Relaxed surfaces of Al2Si2O7 (C2/c)

Miller indices refer to the conventional cell with roughly a = 6.9 Å, b = 7.5 Å, c = 9.3 Å, beta = 110.3°. A slab's termination, or an adsorbate's site, needn't be the most stable one. Unless it was free, the lattice is the bulk crystal's, which may come from another functional.

A (11-1) slab (12 Al, 42 O and 12 Si atoms), relaxed in r2SCAN+rVV10:
66
Lattice="5.1401 0 0 2.294 9.0994 0 0 0 27.8209" pbc="T T F"
O 4.333 2.098 7.11
O 5.676 6.797 7.096
O 1.164 0.006 7.24
O 2.232 4.522 7.311
Al 3.636 3.574 7.78
Al 4.873 8.189 7.849
Si 5.195 0.977 7.921
Si 6.265 5.544 7.942
O 4.956 4.621 8.522
O 3.976 0.105 8.79
O 0.922 1.817 9.005
O 1.829 6.206 9.265
O 4.28 7.499 9.299
O 3.277 3.063 9.507
Si 1.875 2.436 10.128
Si 3.073 6.823 10.056
Al 4.559 4.098 10.382
Al 6.121 9.091 10.733
O 1.037 3.593 10.825
O 3.714 5.595 10.937
O 2.338 1.128 11.023
O 2.494 8.043 10.997
O 4.879 1.131 11.79
O 5.109 8.057 11.895
Al 1.26 0.02 12.054
O 3.789 3.495 12.071
O 6.614 5.885 12.406
Al 2.996 5.06 12.595
Si 4.48 2.268 12.922
Si 5.565 6.914 12.999
O 0.737 2.817 13.539
O 4.212 6.118 13.494
O 3.343 8.878 13.769
O 3.541 1.655 14.052
O 2.673 4.416 14.327
O 6.148 7.717 14.282
Si 1.32 3.619 14.822
Si 2.404 8.266 14.899
Al 3.889 5.474 15.226
O 5.411 4.649 15.415
O 3.095 7.038 15.75
Al 3.331 1.415 15.767
O 1.776 2.476 15.926
O 4.852 0.304 16.031
O 2.253 0.306 16.797
O 4.391 2.491 16.824
O 3.17 4.939 16.884
O 5.847 6.94 16.996
Al 0.764 1.442 17.088
Al 2.325 6.436 17.439
Si 5.01 8.098 17.693
Si 3.812 3.711 17.764
O 3.607 7.471 18.314
O 2.605 3.034 18.522
O 5.056 4.328 18.556
O 5.962 8.717 18.816
O 0.615 1.33 19.031
O 1.928 5.913 19.299
Si 4.536 0.457 19.9
Si 5.76 4.99 19.879
Al 2.012 2.344 19.972
Al 3.249 6.959 20.041
O 4.653 6.012 20.51
O 3.427 1.428 20.581
O 1.209 3.737 20.725
O 2.551 8.436 20.711
